Relaxed structures from a DFT study of interstitial Na at the coherent twin boundary on (111) in BN (F-43m)

They can include metastable forms and reference structures, such as a clean host or a free molecule. Learned potentials proposed many of the starting structures, and made any amorphous part.

A guest at one site (B192N192Na, charge +1), relaxed in r2SCAN:
385
Lattice="7.6573 -4.4209 0 0 8.8419 0 0 0 33.382" pbc="T T T"
N 6.375 -2.208 1.517
N 2.554 -0.001 1.518
N 5.104 0.001 1.523
N 7.656 -0.002 1.523
N 1.276 2.212 1.518
N 3.834 2.213 1.517
N 6.382 2.21 1.523
N 2.553 4.419 1.523
N 5.105 4.422 1.523
N 7.655 4.42 1.518
N 1.276 6.625 1.517
N 3.827 6.631 1.523
B 5.101 -2.945 2.032
B 7.649 -2.943 2.021
B 3.829 -0.738 2.032
B 6.377 -0.735 2.032
B 2.56 1.478 2.021
B 5.108 1.476 2.032
B 1.276 3.685 2.032
B 3.832 3.686 2.032
B 6.38 3.683 2.032
B 0 5.89 2.032
B 2.552 5.89 2.032
B 1.276 8.096 2.021
N 7.644 -2.94 3.583
N 3.831 -0.738 3.61
N 6.376 -0.734 3.609
N 2.565 1.481 3.583
N 5.11 1.476 3.609
N 1.276 3.686 3.61
N 3.833 3.687 3.609
N 6.379 3.683 3.61
N -0.001 5.889 3.609
N 2.553 5.889 3.609
N 5.1 5.897 3.609
N 1.276 8.089 3.583
B 1.276 0.736 4.041
B 5.106 -1.475 4.128
B 7.648 -1.465 4.106
B 3.84 0.74 4.106
B 6.381 0.737 4.128
B 5.103 2.946 4.128
B 7.654 2.935 4.106
B 2.561 2.955 4.106
B 1.276 5.159 4.128
B 3.828 5.157 4.128
B 6.369 5.161 4.106
B 2.555 7.356 4.106
N 1.276 0.736 5.521
N 5.113 -1.479 5.714
N 7.645 -1.446 5.692
N 3.859 0.733 5.692
N 6.381 0.736 5.711
N 5.096 2.942 5.714
N 7.639 2.922 5.692
N 2.565 2.975 5.692
N 1.276 5.168 5.714
N 3.828 5.157 5.711
N 6.351 5.154 5.692
N 2.57 7.343 5.692
B 2.671 -0.069 6.126
B 1.276 2.348 6.126
B 7.538 4.352 6.126
B 6.38 -2.211 6.236
B 5.128 -0.008 6.239
B 7.652 0.024 6.239
B 3.829 2.21 6.236
B 6.362 2.193 6.239
B 2.557 4.445 6.239
B 5.081 4.413 6.239
B 1.276 6.63 6.236
B 3.847 6.614 6.239
Na 1.276 0.736 7.266
N 6.36 -2.199 7.819
N 5.128 -0.006 7.815
N 7.65 0.023 7.815
N 3.849 2.222 7.819
N 6.365 2.192 7.815
N 2.559 4.444 7.815
N 5.081 4.415 7.815
N 1.276 6.607 7.819
N 3.845 6.613 7.815
N 2.693 -0.082 7.876
N 1.276 2.373 7.876
N 7.516 4.339 7.876
B 7.547 -2.884 8.445
B 3.896 -0.776 8.374
B 6.385 -0.72 8.351
B 2.662 1.537 8.445
B 5.117 1.461 8.351
B 7.64 1.468 8.351
B 6.313 3.645 8.374
B 3.824 3.701 8.351
B 1.276 3.761 8.374
B 2.569 5.889 8.351
B 5.092 5.882 8.351
B 1.276 7.977 8.445
N 3.849 -0.749 9.942
N 6.384 -0.735 9.927
N 5.105 1.469 9.927
N 7.653 1.475 9.927
N 1.276 3.707 9.942
N 3.825 3.686 9.927
N 6.36 3.672 9.942
N 2.556 5.896 9.927
N 5.104 5.89 9.927
N 7.641 -2.939 9.953
N 2.568 1.482 9.953
N 1.276 8.087 9.953
B 6.366 -2.202 10.476
B 2.568 -0.01 10.469
B 5.111 -0.002 10.467
B 7.655 0.006 10.467
B 1.276 2.229 10.469
B 3.843 2.219 10.476
B 6.376 2.205 10.467
B 2.554 4.427 10.467
B 5.098 4.419 10.467
B 7.641 4.411 10.469
B 1.276 6.614 10.476
B 3.833 6.626 10.467
N 6.375 -2.208 12.018
N 2.555 -0.002 12.012
N 5.107 0.001 12.016
N 7.655 0.001 12.016
N 1.276 2.213 12.012
N 3.834 2.213 12.018
N 6.38 2.207 12.016
N 2.554 4.422 12.016
N 5.102 4.421 12.016
N 7.654 4.419 12.012
N 1.276 6.625 12.018
N 3.829 6.628 12.016
B 5.102 -1.473 12.546
B 7.655 -1.471 12.543
B 1.276 0.736 12.538
B 3.832 0.737 12.543
B 6.381 0.736 12.546
B 2.554 2.95 12.543
B 5.107 2.948 12.546
B 7.656 2.943 12.543
B 1.276 5.155 12.546
B 3.828 5.157 12.546
B 6.377 5.158 12.543
B 2.554 7.364 12.543
N 6.38 -3.684 14.091
N 5.104 -1.473 14.094
N 1.276 0.736 14.088
N 3.829 0.737 14.091
N 6.381 0.736 14.094
N -0.001 2.947 14.091
N 2.552 2.947 14.091
N 5.105 2.947 14.094
N 1.276 5.156 14.094
N 3.828 5.157 14.094
N 0 7.368 14.091
N 2.552 7.368 14.091
B 5.104 -2.947 14.619
B 1.276 -0.737 14.617
B 3.828 -0.737 14.619
B 6.38 -0.737 14.619
B 0 1.473 14.617
B 2.552 1.473 14.617
B 5.105 1.473 14.619
B 1.276 3.683 14.619
B 3.829 3.684 14.619
B 6.381 3.684 14.619
B 0 5.894 14.619
B 2.552 5.894 14.619
N 5.105 -2.948 16.17
N 1.276 -0.737 16.168
N 3.828 -0.737 16.169
N 6.381 -0.737 16.17
N 0 1.473 16.168
N 2.552 1.473 16.168
N 5.104 1.473 16.17
N 1.276 3.683 16.169
N 3.828 3.684 16.17
N 6.381 3.684 16.169
N 0 5.894 16.17
N 2.552 5.894 16.17
B 3.828 -2.211 16.694
B 6.381 -2.211 16.694
B 0 0 16.693
B 2.552 0 16.693
B 5.104 0 16.694
B 1.276 2.21 16.693
B 3.828 2.21 16.694
B 6.381 2.21 16.694
B 0 4.42 16.694
B 2.552 4.42 16.694
B 5.105 4.421 16.694
B 1.276 6.631 16.694
N 3.828 -2.211 18.247
N 6.381 -2.211 18.246
N 0 0 18.246
N 2.552 0 18.246
N 5.105 0 18.247
N 1.276 2.21 18.246
N 3.828 2.21 18.246
N 6.381 2.21 18.247
N 0 4.421 18.247
N 2.552 4.421 18.247
N 5.105 4.421 18.247
N 1.276 6.631 18.246
B 6.381 -3.685 18.769
B 2.552 -1.474 18.769
B 5.105 -1.474 18.769
B 1.276 0.736 18.769
B 3.828 0.736 18.769
B 6.381 0.736 18.769
B 0 2.947 18.769
B 2.552 2.947 18.769
B 5.104 2.947 18.769
B 1.276 5.157 18.769
B 3.828 5.157 18.769
B 0 7.368 18.769
N 6.381 -3.684 20.324
N 2.552 -1.474 20.324
N 5.105 -1.474 20.324
N 1.276 0.736 20.324
N 3.828 0.736 20.324
N 6.381 0.736 20.324
N 0 2.947 20.324
N 2.552 2.947 20.324
N 5.104 2.947 20.324
N 1.276 5.157 20.324
N 3.828 5.157 20.324
N 0 7.368 20.324
B 5.105 -2.948 20.845
B 1.276 -0.737 20.845
B 3.828 -0.737 20.845
B 6.381 -0.737 20.845
B 0 1.473 20.845
B 2.552 1.473 20.845
B 5.105 1.473 20.845
B 1.276 3.684 20.845
B 3.828 3.684 20.845
B 6.381 3.684 20.845
B 0 5.894 20.845
B 2.552 5.894 20.845
N 5.105 -2.948 22.403
N 1.276 -0.737 22.403
N 3.828 -0.737 22.403
N 6.381 -0.737 22.403
N 0 1.473 22.403
N 2.552 1.473 22.403
N 5.105 1.473 22.403
N 1.276 3.684 22.403
N 3.828 3.684 22.403
N 6.381 3.684 22.403
N 0 5.894 22.403
N 2.552 5.894 22.403
B 3.828 -2.211 22.922
B 6.381 -2.211 22.922
B 0 0 22.922
B 2.552 0 22.922
B 5.105 0 22.922
B 1.276 2.21 22.922
B 3.828 2.21 22.922
B 6.381 2.21 22.922
B 0 4.421 22.922
B 2.552 4.421 22.922
B 5.105 4.421 22.922
B 1.276 6.631 22.922
N 3.828 -2.211 24.481
N 6.381 -2.211 24.481
N 0 0 24.481
N 2.552 0 24.481
N 5.105 0 24.481
N 1.276 2.21 24.481
N 3.828 2.21 24.481
N 6.381 2.21 24.481
N 0 4.421 24.481
N 2.552 4.421 24.481
N 5.105 4.421 24.481
N 1.276 6.631 24.481
B 6.381 -3.684 25.003
B 2.552 -1.474 25.003
B 5.105 -1.474 25.003
B 1.276 0.737 25.003
B 3.828 0.737 25.003
B 6.381 0.737 25.003
B 0 2.947 25.003
B 2.552 2.947 25.003
B 5.105 2.947 25.003
B 1.276 5.157 25.003
B 3.828 5.157 25.003
B 0 7.368 25.003
N 6.381 -3.684 26.577
N 2.552 -1.474 26.577
N 5.105 -1.474 26.577
N 1.276 0.737 26.577
N 3.828 0.737 26.577
N 6.381 0.737 26.577
N 0 2.947 26.577
N 2.552 2.947 26.577
N 5.105 2.947 26.577
N 1.276 5.157 26.577
N 3.828 5.157 26.577
N 0 7.368 26.577
B 3.828 -2.211 27.096
B 6.381 -2.211 27.096
B 0 0 27.096
B 2.552 0 27.096
B 5.105 0 27.096
B 1.276 2.21 27.096
B 3.828 2.21 27.096
B 6.381 2.21 27.096
B 0 4.421 27.096
B 2.552 4.421 27.096
B 5.105 4.421 27.096
B 1.276 6.631 27.096
N 3.828 -2.211 28.659
N 6.381 -2.211 28.659
N 0 0 28.659
N 2.552 0 28.659
N 5.105 0 28.659
N 1.276 2.21 28.659
N 3.828 2.21 28.659
N 6.381 2.21 28.659
N 0 4.421 28.659
N 2.552 4.421 28.659
N 5.105 4.421 28.659
N 1.276 6.631 28.659
B 5.104 -2.948 29.173
B 1.276 -0.737 29.173
B 3.828 -0.737 29.173
B 6.381 -0.737 29.173
B 0 1.473 29.173
B 2.552 1.473 29.173
B 5.105 1.473 29.173
B 1.276 3.684 29.173
B 3.828 3.684 29.173
B 6.381 3.684 29.173
B 0 5.894 29.173
B 2.552 5.894 29.173
N 5.104 -2.947 30.74
N 1.276 -0.737 30.739
N 3.828 -0.737 30.739
N 6.38 -0.737 30.74
N 0 1.473 30.739
N 2.552 1.473 30.739
N 5.105 1.474 30.74
N 1.276 3.683 30.739
N 3.829 3.684 30.74
N 6.381 3.684 30.739
N 0 5.894 30.74
N 2.552 5.894 30.74
B 6.381 -3.684 31.252
B 2.552 -1.474 31.252
B 5.104 -1.473 31.252
B 1.276 0.737 31.252
B 3.829 0.737 31.252
B 6.381 0.737 31.252
B -0.001 2.947 31.252
B 2.552 2.947 31.252
B 5.105 2.947 31.252
B 1.276 5.157 31.252
B 3.828 5.157 31.252
B 0 7.368 31.252
N 6.38 -3.684 32.82
N 5.103 -1.473 32.82
N 7.656 -1.474 32.82
N 1.276 0.737 32.821
N 3.829 0.737 32.82
N 6.381 0.737 32.822
N 2.553 2.947 32.82
N 5.106 2.948 32.82
N 1.276 5.156 32.82
N 3.828 5.157 32.822
N 0 7.367 32.82
N 2.552 7.367 32.82
B 6.378 -2.209 33.33
B 2.553 -0.001 33.331
B 5.104 0.001 33.332
B 1.276 2.211 33.331
B 3.831 2.212 33.33
B 6.382 2.21 33.332
B -0.001 4.42 33.332
B 2.553 4.42 33.332
B 5.105 4.421 33.332
B 7.656 4.42 33.331
B 1.276 6.628 33.33
B 3.827 6.631 33.332

A guest at one site (B192N192Na, charge +1), relaxed in r2SCAN:
385
Lattice="7.6573 -4.4209 0 0 8.8419 0 0 0 33.382" pbc="T T T"
N 3.828 -2.211 1.53
N 6.38 -2.211 1.53
N -0.001 0 1.53
N 2.552 0 1.53
N 5.104 0 1.53
N 1.276 2.21 1.53
N 3.828 2.21 1.53
N 6.381 2.21 1.53
N -0.001 4.421 1.53
N 2.552 4.421 1.53
N 5.104 4.421 1.53
N 1.276 6.631 1.53
B 5.104 -2.948 2.044
B 1.276 -0.737 2.044
B 3.828 -0.737 2.044
B 6.38 -0.737 2.044
B -0.001 1.473 2.044
B 2.552 1.473 2.044
B 5.104 1.473 2.044
B 1.276 3.684 2.044
B 3.828 3.684 2.044
B 6.381 3.684 2.044
B -0.001 5.894 2.044
B 2.552 5.894 2.044
N 5.104 -2.947 3.61
N 1.276 -0.737 3.61
N 3.828 -0.737 3.61
N 6.38 -0.737 3.61
N -0.001 1.473 3.61
N 2.552 1.474 3.61
N 5.105 1.473 3.61
N 1.276 3.684 3.61
N 3.828 3.684 3.61
N 6.38 3.684 3.61
N -0.001 5.894 3.61
N 2.552 5.894 3.61
B 6.38 -3.684 4.123
B 2.552 -1.474 4.122
B 5.104 -1.474 4.122
B 1.276 0.737 4.123
B 3.828 0.737 4.122
B 6.381 0.736 4.122
B -0.001 2.947 4.122
B 2.552 2.947 4.122
B 5.104 2.947 4.122
B 1.276 5.157 4.122
B 3.828 5.158 4.122
B -0.001 7.368 4.123
N 6.38 -3.684 5.691
N 2.552 -1.474 5.691
N 5.103 -1.473 5.691
N 1.276 0.737 5.691
N 3.829 0.737 5.691
N 6.381 0.736 5.691
N -0.001 2.947 5.691
N 2.553 2.948 5.691
N 5.104 2.947 5.691
N 1.276 5.156 5.691
N 3.827 5.158 5.691
N -0.001 7.367 5.691
B 3.828 -2.211 6.202
B 6.379 -2.21 6.201
B -0.001 0 6.201
B 2.554 0.001 6.201
B 5.104 0 6.202
B 1.277 2.211 6.201
B 3.828 2.21 6.202
B 6.38 2.208 6.201
B -0.001 4.42 6.202
B 2.552 4.421 6.202
B 5.103 4.421 6.201
B 1.276 6.629 6.201
N 3.828 -2.211 7.774
N 6.378 -2.208 7.77
N -0.001 0 7.769
N 2.556 0 7.77
N 5.104 0 7.774
N 1.278 2.213 7.771
N 3.828 2.21 7.774
N 6.379 2.206 7.77
N -0.001 4.421 7.774
N 2.552 4.421 7.774
N 5.1 4.421 7.77
N 1.277 6.627 7.77
B 5.103 -2.947 8.287
B 1.283 -0.742 8.277
B 3.831 -0.738 8.288
B 6.38 -0.734 8.288
B -0.001 1.482 8.277
B 2.553 1.474 8.287
B 5.102 1.471 8.288
B 1.276 3.687 8.288
B 3.825 3.683 8.288
B 6.373 3.679 8.277
B -0.001 5.893 8.287
B 2.555 5.892 8.288
N 5.102 -2.946 9.878
N 1.289 -0.745 9.852
N 3.833 -0.739 9.878
N 6.38 -0.732 9.878
N -0.001 1.489 9.852
N 2.554 1.475 9.878
N 5.1 1.47 9.878
N 1.277 3.689 9.878
N 3.823 3.682 9.878
N 6.367 3.676 9.852
N -0.001 5.891 9.878
N 2.556 5.891 9.878
B -0.001 0 10.31
B 3.827 -2.21 10.4
B 6.378 -2.199 10.377
B 2.564 -0.004 10.377
B 5.104 0 10.4
B 1.279 2.222 10.377
B 3.83 2.211 10.4
B 6.371 2.202 10.377
B -0.001 4.419 10.4
B 2.552 4.421 10.4
B 5.092 4.417 10.377
B 1.285 6.623 10.377
N -0.001 0 11.789
N 3.819 -2.206 11.984
N 6.363 -2.186 11.961
N 2.582 0.003 11.961
N 5.104 0 11.981
N 1.294 2.235 11.961
N 3.837 2.215 11.984
N 6.368 2.182 11.961
N -0.001 4.41 11.984
N 2.552 4.421 11.981
N 5.074 4.424 11.961
N 1.288 6.603 11.961
B 6.261 -3.615 12.395
B 1.395 0.805 12.395
B -0.001 7.23 12.395
B 2.552 -1.474 12.506
B 5.085 -1.457 12.51
B 3.852 0.745 12.51
B 6.376 0.712 12.51
B -0.001 2.947 12.506
B 5.104 2.947 12.506
B 2.571 2.964 12.51
B 1.281 5.133 12.51
B 3.804 5.166 12.51
Na -0.001 0 13.533
N 2.572 -1.485 14.089
N 5.088 -1.457 14.085
N 3.851 0.742 14.085
N 6.374 0.714 14.085
N 5.084 2.936 14.089
N -0.001 2.97 14.089
N 2.568 2.964 14.085
N 1.282 5.135 14.085
N 3.805 5.163 14.085
N 6.242 -3.604 14.152
N 1.414 0.817 14.152
N -0.001 7.208 14.152
B 5.038 -2.909 14.643
B 3.84 -0.724 14.617
B 6.363 -0.733 14.617
B 2.618 1.512 14.643
B 5.11 1.456 14.617
B 1.293 3.688 14.617
B 3.816 3.697 14.617
B -0.001 5.817 14.643
B 2.547 5.877 14.617
B 1.385 -0.8 14.711
B -0.001 1.599 14.711
B 6.271 3.621 14.711
N 5.082 -2.935 16.2
N 1.291 -0.746 16.209
N 3.828 -0.732 16.181
N 6.376 -0.74 16.181
N -0.001 1.491 16.209
N 2.574 1.486 16.2
N 5.109 1.471 16.181
N 1.28 3.681 16.181
N 3.828 3.689 16.181
N 6.365 3.675 16.209
N -0.001 5.869 16.2
N 2.547 5.892 16.181
B 3.818 -2.205 16.721
B 6.364 -2.2 16.727
B -0.001 0 16.717
B 2.569 0.009 16.727
B 5.104 0 16.712
B 1.293 2.221 16.727
B 3.838 2.216 16.721
B 6.38 2.19 16.727
B -0.001 4.41 16.721
B 2.552 4.421 16.712
B 5.087 4.43 16.727
B 1.276 6.611 16.727
N 3.821 -2.207 18.27
N 6.376 -2.209 18.271
N -0.001 0 18.262
N 2.556 0.003 18.271
N 5.104 0 18.265
N 1.28 2.212 18.271
N 3.835 2.214 18.27
N 6.381 2.205 18.271
N -0.001 4.413 18.27
N 2.552 4.421 18.265
N 5.1 4.424 18.271
N 1.275 6.626 18.271
B 6.378 -3.683 18.795
B 2.551 -1.473 18.798
B 5.1 -1.472 18.797
B 1.278 0.738 18.795
B 3.832 0.739 18.797
B 6.381 0.732 18.797
B -0.001 2.946 18.798
B 2.556 2.949 18.797
B 5.105 2.947 18.798
B 1.275 5.153 18.797
B 3.824 5.16 18.797
B -0.001 7.365 18.795
N 6.381 -3.684 20.344
N 2.551 -1.473 20.346
N 5.103 -1.473 20.346
N 1.276 0.737 20.344
N 3.829 0.737 20.346
N 6.381 0.735 20.346
N -0.001 2.946 20.346
N 2.553 2.948 20.346
N 5.106 2.948 20.346
N 1.276 5.156 20.346
N 3.827 5.158 20.346
N -0.001 7.368 20.344
B 5.104 -2.947 20.871
B 1.275 -0.737 20.871
B 3.828 -0.736 20.872
B 6.38 -0.738 20.872
B -0.001 1.473 20.871
B 2.553 1.474 20.871
B 5.105 1.473 20.872
B 1.276 3.683 20.872
B 3.829 3.685 20.872
B 6.381 3.684 20.871
B -0.001 5.894 20.871
B 2.551 5.894 20.872
N 5.104 -2.947 22.422
N 1.275 -0.737 22.422
N 3.828 -0.737 22.423
N 6.38 -0.737 22.423
N -0.001 1.473 22.422
N 2.552 1.473 22.422
N 5.105 1.474 22.423
N 1.276 3.684 22.423
N 3.828 3.684 22.423
N 6.381 3.684 22.422
N -0.001 5.894 22.422
N 2.552 5.894 22.423
B 3.828 -2.211 22.946
B 6.381 -2.211 22.946
B -0.001 0 22.947
B 2.552 0 22.946
B 5.104 0 22.947
B 1.276 2.21 22.946
B 3.828 2.21 22.946
B 6.381 2.21 22.946
B -0.001 4.421 22.946
B 2.552 4.421 22.947
B 5.104 4.421 22.946
B 1.276 6.631 22.946
N 3.828 -2.211 24.499
N 6.381 -2.211 24.499
N -0.001 0 24.499
N 2.552 0 24.499
N 5.104 0 24.499
N 1.276 2.21 24.499
N 3.828 2.21 24.499
N 6.381 2.21 24.499
N -0.001 4.421 24.499
N 2.552 4.421 24.499
N 5.104 4.421 24.499
N 1.276 6.631 24.499
B 6.381 -3.684 25.026
B 2.552 -1.474 25.026
B 5.104 -1.474 25.026
B 1.276 0.737 25.026
B 3.828 0.737 25.026
B 6.381 0.737 25.026
B -0.001 2.947 25.026
B 2.552 2.947 25.026
B 5.104 2.947 25.026
B 1.276 5.158 25.026
B 3.828 5.158 25.026
B -0.001 7.368 25.026
N 6.381 -3.684 26.594
N 2.552 -1.474 26.594
N 5.104 -1.474 26.594
N 1.276 0.737 26.594
N 3.828 0.737 26.594
N 6.381 0.737 26.594
N -0.001 2.947 26.594
N 2.552 2.947 26.594
N 5.104 2.947 26.594
N 1.276 5.158 26.594
N 3.828 5.158 26.594
N -0.001 7.368 26.594
B 3.828 -2.211 27.118
B 6.381 -2.211 27.118
B -0.001 0 27.118
B 2.552 0 27.118
B 5.104 0 27.118
B 1.276 2.21 27.118
B 3.828 2.21 27.118
B 6.381 2.21 27.118
B -0.001 4.421 27.118
B 2.552 4.421 27.118
B 5.104 4.421 27.118
B 1.276 6.631 27.118
N 3.828 -2.211 28.674
N 6.381 -2.211 28.674
N -0.001 0 28.674
N 2.552 0 28.674
N 5.104 0 28.674
N 1.276 2.21 28.674
N 3.828 2.21 28.674
N 6.381 2.21 28.674
N -0.001 4.421 28.674
N 2.552 4.421 28.674
N 5.104 4.421 28.674
N 1.276 6.631 28.674
B 5.104 -2.948 29.193
B 1.276 -0.737 29.193
B 3.828 -0.737 29.193
B 6.381 -0.737 29.193
B -0.001 1.473 29.193
B 2.552 1.473 29.193
B 5.104 1.473 29.193
B 1.276 3.684 29.193
B 3.828 3.684 29.193
B 6.381 3.684 29.193
B -0.001 5.894 29.193
B 2.552 5.894 29.193
N 5.104 -2.948 30.753
N 1.276 -0.737 30.753
N 3.828 -0.737 30.753
N 6.381 -0.737 30.753
N -0.001 1.473 30.753
N 2.552 1.473 30.753
N 5.104 1.473 30.753
N 1.276 3.684 30.753
N 3.828 3.684 30.753
N 6.381 3.684 30.753
N -0.001 5.894 30.753
N 2.552 5.894 30.753
B 6.381 -3.684 31.27
B 2.552 -1.474 31.27
B 5.104 -1.474 31.27
B 1.276 0.737 31.27
B 3.828 0.737 31.27
B 6.381 0.737 31.27
B -0.001 2.947 31.27
B 2.552 2.947 31.27
B 5.104 2.947 31.27
B 1.276 5.158 31.27
B 3.828 5.158 31.27
B -0.001 7.368 31.27
N 6.381 -3.684 32.832
N 2.552 -1.474 32.832
N 5.104 -1.474 32.832
N 1.276 0.737 32.832
N 3.828 0.737 32.832
N 6.381 0.737 32.832
N -0.001 2.947 32.832
N 2.552 2.947 32.832
N 5.104 2.947 32.832
N 1.276 5.157 32.832
N 3.828 5.157 32.832
N -0.001 7.368 32.832
B 3.828 -2.211 33.348
B 6.381 -2.211 33.348
B -0.001 0 33.348
B 2.552 0 33.348
B 5.104 0 33.348
B 1.276 2.21 33.348
B 3.828 2.21 33.348
B 6.381 2.21 33.348
B -0.001 4.421 33.348
B 2.552 4.421 33.348
B 5.104 4.421 33.348
B 1.276 6.631 33.348
